Relaxed crystal structures

BaPoO3 (Imma), relaxed in r2SCANh:
{"group": "Imma", "cell": {"a": 6.194, "b": 8.725, "c": 6.23}, "sites": [["Ba", "4e", 0, 0.25, -0.0076], ["Po", "4b", 0, 0, 0.5], ["O", "4e", 0, 0.25, 0.4262], ["O", "8g", 0.25, -0.0405, 0.25]]}

BaPoO3 (R3c), relaxed in r2SCAN:
{"group": "R3c", "cell": {"a": 6.382, "c": 14.871}, "sites": [["Ba", "6a", 0, 0, 0.265], ["Po", "6a", 0, 0, 0.0066], ["O", "18b", 0.1069, 0.3715, 0.0946]]}

CaMoO3 (P-1), relaxed in r2SCAN:
{"group": "P-1", "cell": {"a": 5.406, "b": 5.206, "c": 5.821, "alpha": 111.46, "beta": 89.08, "gamma": 123.32}, "sites": [["Ca", "2i", 0.37, 0.7178, 0.0916], ["Mo", "2i", 0.1276, 0.2688, 0.4814], ["O", "2i", 0.5517, 0.538, 0.7191], ["O", "2i", 0.1929, 0.7555, 0.6981], ["O", "2i", 0.9765, 0.1877, 0.7775]]}

RaBiO3 (R-3), relaxed in r2SCAN:
{"group": "R-3", "cell": {"a": 6.24, "c": 15.217}, "sites": [["Ra", "6c", 0, 0, 0.2502], ["Bi", "3a", 0, 0, 0], ["Bi", "3b", 0, 0, 0.5], ["O", "18f", 0.1414, 0.3462, 0.0861]]}

RaBiO3 (R-3), relaxed in LAK:
{"group": "R-3", "cell": {"a": 6.314, "c": 15.364}, "sites": [["Ra", "6c", 0, 0, 0.2504], ["Bi", "3a", 0, 0, 0], ["Bi", "3b", 0, 0, 0.5], ["O", "18f", 0.1349, 0.3485, 0.0862]]}

RaBiO3 (I4/m), relaxed in r2SCAN:
{"group": "I4/m", "cell": {"a": 6.217, "c": 8.848}, "sites": [["Ra", "4d", 0, 0.5, 0.25], ["Bi", "2a", 0, 0, 0], ["Bi", "2b", 0, 0, 0.5], ["O", "4e", 0, 0, 0.259], ["O", "8h", 0.288, 0.2306, 0]]}

RaBiO3 (R3), relaxed in r2SCAN:
{"group": "R3", "cell": {"a": 6.169, "c": 17.333}, "sites": [["Ra", "3a", 0, 0, 0.353], ["Ra", "3a", 0, 0, 0.6099], ["Bi", "3a", 0, 0, 0.1401], ["Bi", "3a", 0, 0, 0.8274], ["O", "9b", 0.3384, 0.0886, 0.2257], ["O", "9b", 0.718, 0.9793, 0.7513]]}
